Relaxed surfaces of Ga8Te7Se5 (P1)

Miller indices refer to the conventional cell with roughly a = 7.0 Å, b = 9.1 Å, c = 10.8 Å, alpha = 89.8°, beta = 122.6°, gamma = 82.5°. A slab's termination, or an adsorbate's site, needn't be the most stable one. Unless it was free, the lattice is the bulk crystal's, which may come from another functional.

A (01-1) slab (16 Ga, 10 Se and 14 Te atoms), relaxed in r2SCAN+rVV10 with the first 12 atoms held:
40
Lattice="6.9801 0 0 -2.3416 13.3964 0 0 0 24.6863" pbc="T T F"
Ga 0.023 0.046 11.241
Se 4.542 5.978 11.26
Ga 2.328 6.762 11.255
Se -0.161 12.525 11.267
Te -0.381 2.661 11.424
Te 1.963 9.382 11.393
Te 0.79 6.017 13.288
Te 3.105 12.747 13.262
Se 3.314 2.544 13.431
Se -1.303 9.275 13.396
Ga 3.489 10.125 13.435
Ga 1.12 3.392 13.49
Te 4.4 6.12 6.941
Te -0.317 12.711 7.004
Se -0.2 2.57 7.319
Se 2.048 9.214 7.392
Ga 4.82 3.758 7.711
Ga 0.073 10.368 7.831
Te 1.014 6.131 9.018
Te 3.357 12.781 9
Ga 0.835 3.526 9.241
Ga 5.422 6.814 9.231
Ga 3.237 10.173 9.224
Ga 0.772 13.392 9.27
Se -1.448 9.307 9.383
Te 3.298 2.659 9.525
Te 4.515 6.03 15.127
Te -0.175 12.76 15.155
Ga 6.697 0.274 15.409
Ga 4.343 3.387 15.401
Ga -0.408 10.104 15.428
Se -0.215 2.715 15.482
Ga 2.039 6.847 15.474
Te 2.178 9.466 15.67
Ga 3.693 0.439 16.976
Ga -0.955 7.082 16.985
Se 3.355 12.714 17.341
Se 0.981 5.854 17.359
Te 3.291 2.809 17.699
Te -1.417 9.438 17.736

A (21-1) slab (32 Ga, 20 Se and 28 Te atoms), relaxed in r2SCAN+rVV10 with the first 24 atoms held:
80
Lattice="12.2642 0 0 -0.0664 14.1766 0 0 0 28.4354" pbc="T T F"
Ga 4.987 5.822 11.613
Ga 5.008 12.959 11.649
Ga 7.252 2.312 11.675
Ga 7.205 9.412 11.656
Te 11.335 2.249 13.74
Te 11.327 9.366 13.726
Te 0.884 12.88 13.734
Te 0.948 5.821 13.75
Te 3.323 2.429 13.929
Te 8.953 5.931 13.934
Se 9.086 12.948 13.886
Se 7.223 2.15 14.013
Se 5.042 5.738 13.963
Se 7.196 9.395 14.004
Te 3.3 9.472 13.977
Se 5.044 12.872 13.994
Ga 9.127 3.387 14.648
Ga 9.144 10.586 14.594
Ga 3.093 14.055 14.603
Ga 3.141 6.939 14.71
Ga 11.163 7.013 14.946
Ga 11.075 14.052 14.911
Ga 1.096 3.465 14.954
Ga 1.077 10.542 14.973
Te 0.975 10.995 7.236
Te 11.288 0.412 7.267
Te 1.189 3.967 7.28
Te 11.182 7.413 7.261
Ga 0.554 1.914 8.61
Ga 11.887 5.405 8.642
Ga 0.421 8.939 8.611
Ga 11.777 12.521 8.626
Te 5.214 1.171 10.461
Te 7.088 4.678 10.472
Te 5.157 8.221 10.469
Te 9.307 8.433 10.504
Te 7.09 11.81 10.508
Te 2.917 11.949 10.511
Te 9.385 1.319 10.588
Se 3.065 4.834 10.604
Se 1.218 1.206 10.71
Se 11.145 4.636 10.701
Se 1.151 8.119 10.653
Se 11.121 11.732 10.703
Ga 3.096 2.575 11.227
Ga 9.257 5.988 11.234
Ga 2.989 9.51 11.259
Ga 9.258 13.069 11.363
Te 7.071 14.09 17.043
Te 5.101 3.496 17.117
Te 7.152 7.04 17.12
Te 4.985 10.576 17.146
Te 2.598 0.058 17.23
Se 2.797 7.034 17.179
Te 9.615 10.714 17.231
Se 1.012 3.399 17.332
Te 9.655 3.566 17.271
Se 11.28 6.873 17.322
Se 0.969 10.304 17.344
Se 11.158 13.935 17.288
Ga 4.874 0.977 17.99
Ga 7.394 4.532 18.015
Ga 4.818 8.037 17.963
Ga 7.315 11.588 17.977
Ga 9.475 1.083 18.084
Ga 2.748 4.756 18.071
Ga 9.556 8.232 18.087
Ga 2.57 11.777 18.155
Ga 7.107 14.17 19.937
Ga 5.12 3.569 19.975
Ga 7.121 7.12 19.972
Ga 5.017 10.653 19.973
Se 9.18 1.028 20.447
Se 5.063 1.11 20.446
Se 4.952 8.185 20.417
Se 7.174 11.743 20.442
Se 7.242 4.673 20.473
Te 2.975 4.723 20.643
Te 9.272 8.242 20.662
Te 2.873 11.758 20.721

A (100) slab (16 Ga, 10 Se and 14 Te atoms), relaxed in r2SCAN+rVV10 with the first 14 atoms held:
40
Lattice="9.1412 0 0 0.0364 10.8051 0 0 0 25.6284" pbc="T T F"
Se 5.23 3.542 11.23
Se 0.568 8.832 11.225
Te 1.586 1.687 11.987
Se 6.093 7.254 12.024
Ga 3.382 3.501 12.693
Ga 7.846 8.864 12.669
Te 6.831 0.505 12.935
Te 2.319 5.91 12.936
Te 7.885 4.271 13.841
Te 3.367 9.683 13.813
Ga 8.912 1.824 13.928
Ga 4.415 7.243 13.87
Ga 5.17 0.385 14.989
Ga 0.612 5.776 14.966
Te 5.977 4.1 7.224
Te 1.407 9.479 7.23
Te 2.409 2.619 8.101
Te 6.948 8.035 8.125
Ga 2.88 0.096 8.611
Ga 7.46 5.531 8.63
Ga 4.239 4.276 9.18
Ga 8.797 9.67 9.177
Te 7.522 1.129 9.251
Te 3.005 6.542 9.317
Ga 0.311 2.689 9.754
Ga 4.94 8.08 9.873
Se 9.022 4.989 10.235
Se 4.463 10.397 10.249
Te 3.936 2.731 15.236
Te 8.573 8.16 15.187
Ga 1.577 9.55 15.74
Ga 6.084 4.094 15.798
Se 5.478 6.59 15.914
Se 0.321 0.992 16.11
Ga 9.086 3.27 16.97
Ga 4.552 8.6 17.024
Se 1.437 5.008 17.087
Se 5.99 10.399 17.105
Se 6.928 3.31 17.852
Te 2.251 8.571 18.027

A (001) slab (16 Ga, 10 Se and 14 Te atoms), relaxed in r2SCAN+rVV10 with the first 20 atoms held:
40
Lattice="6.9801 0 0 1.1892 9.0635 0 0 0 31.8145" pbc="T T F"
Te 5.457 7.237 11.67
Te 3.095 1.933 12.551
Ga 6.722 5.208 12.792
Se 2.102 5.869 13.182
Ga 4.633 0.01 13.544
Se 6.847 0.59 14.071
Ga 3.425 4.003 14.178
Se 5.618 4.588 14.795
Ga 1.998 7.651 14.884
Te 4.509 8.052 15.621
Te 1.924 3.144 16.194
Te 7.751 6.825 17.08
Ga 3.122 1.043 17.272
Te 5.643 1.812 17.556
Ga 2.328 4.945 18.098
Se 4.485 5.639 18.7
Ga 8.135 8.873 18.727
Se 2.154 0.409 19.33
Ga 5.484 3.644 19.461
Te 1.031 3.956 20.2
Te 0.837 2.32 7.142
Te 6.773 6.172 7.789
Te 4.474 1.008 8.521
Ga 1.881 0.694 8.743
Ga 1.101 4.25 8.908
Ga 6.973 7.982 9.583
Se 3.277 4.876 9.661
Ga 4.358 2.931 10.367
Se 2.187 8.444 10.402
Te 6.865 3.211 11.116
Te 6.612 8.098 20.78
Te 4.213 2.727 21.657
Ga 0.853 6.014 21.808
Se 3.212 6.702 22.28
Ga 5.735 0.762 22.76
Ga 4.821 4.964 22.774
Se 0.894 1.481 23.472
Ga 3.485 8.73 23.577
Se 6.809 5.341 23.864
Te 4.413 0.053 24.871
